Relaxed surfaces of PtZn2 (Cmmm)

Miller indices refer to the conventional cell with roughly a = 11.6 Å, b = 3.9 Å, c = 3.7 Å. A slab's termination, or an adsorbate's site, needn't be the most stable one. Unless it was free, the lattice is the bulk crystal's, which may come from another functional.

A (311) slab (8 Pt and 16 Zn atoms), relaxed in RPBE:
24
Lattice="5.4883 0 0 1.1926 7.2698 0 0 0 21.1449" pbc="T T F"
Zn 2.558 1.508 7.041
Zn 5.327 1.485 6.959
Zn 2.309 6.195 7.027
Zn 3.941 4.047 7.121
Pt 1.137 3.742 7.28
Pt 5.134 6.504 7.331
Zn 5.449 0 9.433
Pt 4.05 2.307 9.354
Zn 5.356 4.745 9.405
Zn 2.701 0.033 9.46
Zn 1.31 2.461 9.534
Pt 2.664 4.959 9.503
Pt 1.392 0.76 11.642
Zn 2.746 3.258 11.611
Zn 4.188 0.974 11.74
Zn 1.356 5.686 11.685
Zn 4.095 5.719 11.712
Pt 5.494 3.412 11.791
Pt 5.603 6.485 13.814
Pt 2.92 1.977 13.865
Zn 5.604 1.672 14.024
Zn 1.499 4.211 14.104
Zn 2.94 6.793 14.118
Zn 4.217 4.234 14.186

A (311) slab with O added as an adsorbate (1 O, 16 Pt and 32 Zn atoms), relaxed in RPBE with the first 24 atoms held:
49
Lattice="-4.2957 7.2698 0 -6.6808 -7.2698 0 0 0 21.1449" pbc="T T F"
Zn -6.842 -5.785 5.709
Zn -5.649 1.485 5.709
Zn -9.86 -1.074 5.777
Zn -4.372 -1.074 5.777
Zn -8.419 1.508 5.791
Zn -2.93 1.508 5.791
Zn -8.228 -3.223 5.871
Zn -7.036 4.047 5.871
Pt -5.544 -3.528 6.03
Pt -4.352 3.742 6.03
Pt -7.035 -0.766 6.081
Pt -1.547 -0.766 6.081
Pt -6.926 2.307 8.104
Pt -1.438 2.307 8.104
Zn -6.813 -2.525 8.155
Zn -8.276 0.033 8.21
Zn -5.527 0 8.183
Zn -2.787 0.033 8.21
Zn -0.039 0 8.183
Zn -5.62 4.745 8.155
Zn -5.371 -4.809 8.284
Pt -9.505 -2.311 8.253
Pt -4.017 -2.311 8.253
Zn -4.178 2.461 8.284
Zn -3.919 -4.001 10.386
Zn -8.114 -1.562 10.409
Pt -4.095 0.731 10.441
Pt -9.593 0.775 10.356
Zn -6.77 0.973 10.432
Zn -2.752 3.243 10.356
Zn -4.138 5.681 10.379
Zn -5.31 -1.567 10.461
Zn -2.586 -1.518 10.48
Zn -1.283 1.009 10.474
Pt -6.623 -3.818 10.564
Pt -5.53 3.436 10.609
Pt -6.769 -0.806 12.473
Pt -0.938 -0.71 12.495
Pt -8.066 1.823 12.557
Pt -2.566 1.962 12.624
Zn -5.379 1.611 12.741
Zn -6.556 -5.564 12.832
Zn -3.979 4.19 12.817
Zn -5.286 -3.142 12.939
Zn -9.316 -0.519 12.935
Zn -7.976 -3.083 12.973
Zn -6.673 4.117 12.986
Zn -3.574 -0.372 13.112
O -3.84 -2.159 13.796

A (311) slab with O added as an adsorbate (1 O, 16 Pt and 32 Zn atoms), relaxed in RPBE with the first 24 atoms held:
49
Lattice="-4.2957 7.2698 0 -6.6808 -7.2698 0 0 0 21.1449" pbc="T T F"
Zn -6.842 -5.785 5.709
Zn -5.649 1.485 5.709
Zn -9.86 -1.074 5.777
Zn -4.372 -1.074 5.777
Zn -8.419 1.508 5.791
Zn -2.93 1.508 5.791
Zn -8.228 -3.223 5.871
Zn -7.036 4.047 5.871
Pt -5.544 -3.528 6.03
Pt -4.352 3.742 6.03
Pt -7.035 -0.766 6.081
Pt -1.547 -0.766 6.081
Pt -6.926 2.307 8.104
Pt -1.438 2.307 8.104
Zn -6.813 -2.525 8.155
Zn -8.276 0.033 8.21
Zn -5.527 0 8.183
Zn -2.787 0.033 8.21
Zn -0.039 0 8.183
Zn -5.62 4.745 8.155
Zn -5.371 -4.809 8.284
Pt -9.505 -2.311 8.253
Pt -4.017 -2.311 8.253
Zn -4.178 2.461 8.284
Pt -9.593 0.721 10.338
Zn -3.899 -4.023 10.382
Zn -8.065 -1.537 10.43
Zn -5.339 -1.544 10.435
Pt -4.067 0.763 10.377
Zn -2.743 3.251 10.386
Pt -6.633 -3.841 10.479
Zn -2.619 -1.596 10.496
Zn -1.258 0.975 10.453
Pt -5.456 3.416 10.475
Zn -4.123 5.654 10.488
Zn -6.715 1.034 10.636
Pt -1.17 -0.792 12.522
Pt -6.657 -0.837 12.584
Pt -8.36 1.897 12.613
Pt -2.474 1.883 12.559
Zn -5.274 -3.081 12.845
Zn -3.867 -0.446 12.817
Zn -8.034 -3.073 12.915
Zn -9.369 -0.599 12.867
Zn -4.056 4.079 12.943
Zn -6.64 -5.649 12.957
Zn -6.892 4.163 13.084
Zn -5.88 1.404 13.518
O -5.444 3.199 14.013

A (311) slab with CO added as an adsorbate (1 C, 1 O, 16 Pt and 32 Zn atoms), relaxed in RPBE with the first 24 atoms held:
50
Lattice="-4.2957 7.2698 0 -6.6808 -7.2698 0 0 0 21.1449" pbc="T T F"
Zn -6.842 -5.785 5.709
Zn -5.649 1.485 5.709
Zn -9.86 -1.074 5.777
Zn -4.372 -1.074 5.777
Zn -8.419 1.508 5.791
Zn -2.93 1.508 5.791
Zn -8.228 -3.223 5.871
Zn -7.036 4.047 5.871
Pt -5.544 -3.528 6.03
Pt -4.352 3.742 6.03
Pt -7.035 -0.766 6.081
Pt -1.547 -0.766 6.081
Pt -6.926 2.307 8.104
Pt -1.438 2.307 8.104
Zn -6.813 -2.525 8.155
Zn -8.276 0.033 8.21
Zn -5.527 0 8.183
Zn -2.787 0.033 8.21
Zn -0.039 0 8.183
Zn -5.62 4.745 8.155
Zn -5.371 -4.809 8.284
Pt -9.505 -2.311 8.253
Pt -4.017 -2.311 8.253
Zn -4.178 2.461 8.284
Zn -3.94 -4.045 10.421
Zn -5.35 -1.569 10.412
Zn -8.077 -1.541 10.436
Zn -2.6 -1.526 10.415
Pt -4.114 0.757 10.371
Zn -2.743 3.266 10.354
Zn -4.133 5.718 10.409
Pt -6.678 -3.846 10.549
Pt -9.524 0.811 10.478
Zn -6.812 0.997 10.516
Zn -1.293 0.977 10.46
Pt -5.503 3.425 10.534
Pt -1.098 -0.779 12.53
Pt -6.595 -0.765 12.552
Pt -2.596 1.96 12.601
Zn -5.323 1.665 12.7
Zn -6.659 -5.609 12.761
Zn -5.247 -2.982 12.804
Zn -9.308 -0.584 12.828
Zn -4.024 4.193 12.833
Zn -6.792 4.279 12.805
Zn -7.999 -3.033 12.94
Zn -3.758 -0.494 12.885
Pt -8.205 1.956 12.916
C -8.07 1.882 14.791
O -7.985 1.861 15.947

A (311) slab with CO added as an adsorbate (1 C, 1 O, 16 Pt and 32 Zn atoms), relaxed in RPBE with the first 24 atoms held:
50
Lattice="-4.2957 7.2698 0 -6.6808 -7.2698 0 0 0 21.1449" pbc="T T F"
Zn -6.842 -5.785 5.709
Zn -5.649 1.485 5.709
Zn -9.86 -1.074 5.777
Zn -4.372 -1.074 5.777
Zn -8.419 1.508 5.791
Zn -2.93 1.508 5.791
Zn -8.228 -3.223 5.871
Zn -7.036 4.047 5.871
Pt -5.544 -3.528 6.03
Pt -4.352 3.742 6.03
Pt -7.035 -0.766 6.081
Pt -1.547 -0.766 6.081
Pt -6.926 2.307 8.104
Pt -1.438 2.307 8.104
Zn -6.813 -2.525 8.155
Zn -8.276 0.033 8.21
Zn -5.527 0 8.183
Zn -2.787 0.033 8.21
Zn -0.039 0 8.183
Zn -5.62 4.745 8.155
Zn -5.371 -4.809 8.284
Pt -9.505 -2.311 8.253
Pt -4.017 -2.311 8.253
Zn -4.178 2.461 8.284
Zn -3.94 -4.021 10.363
Zn -5.344 -1.579 10.415
Pt -9.601 0.736 10.372
Pt -4.046 0.773 10.412
Zn -2.768 3.238 10.407
Pt -6.714 -3.845 10.51
Zn -8.107 -1.551 10.451
Zn -2.58 -1.548 10.465
Zn -6.757 0.971 10.476
Zn -1.306 0.964 10.512
Pt -5.483 3.426 10.529
Zn -4.167 5.693 10.504
Zn -6.379 -5.491 12.643
Pt -6.61 -0.793 12.553
Pt -8.003 1.93 12.609
Zn -5.179 -3.083 12.842
Pt -1.15 -0.748 12.763
Zn -3.921 -0.644 12.76
Zn -5.348 1.673 12.787
Pt -2.539 1.883 12.801
Zn -7.976 -3.044 12.928
Zn -9.243 -0.511 12.882
Zn -6.75 4.191 12.946
Zn -3.999 4.178 12.927
C -1.772 0.623 14.233
O -1.696 0.609 15.414
